Relaxed crystal structures

Dy5Ge3C (P63/mcm), relaxed in r2SCAN:
{"group": "P6_3/mcm", "cell": {"a": 8.452, "c": 6.493}, "sites": [["Dy", "4d", "1/3", "2/3", 0], ["Dy", "6g", 0.2204, 0, 0.25], ["Ge", "6g", 0.5894, 0, 0.25], ["C", "2b", 0, 0, 0]]}

Lu5Si3N (P63/mcm), relaxed in r2SCAN:
{"group": "P6_3/mcm", "cell": {"a": 8.139, "c": 6.12}, "sites": [["Lu", "4d", "1/3", "2/3", 0], ["Lu", "6g", 0.2234, 0, 0.25], ["Si", "6g", 0.596, 0, 0.25], ["N", "2b", 0, 0, 0]]}

Hf5CSb3 (P63/mcm), relaxed in r2SCAN:
{"group": "P6_3/mcm", "cell": {"a": 8.307, "c": 5.798}, "sites": [["Hf", "4d", "1/3", "2/3", 0], ["Hf", "6g", 0.2197, 0, 0.25], ["Sb", "6g", 0.5956, 0, 0.25], ["C", "2b", 0, 0, 0]]}
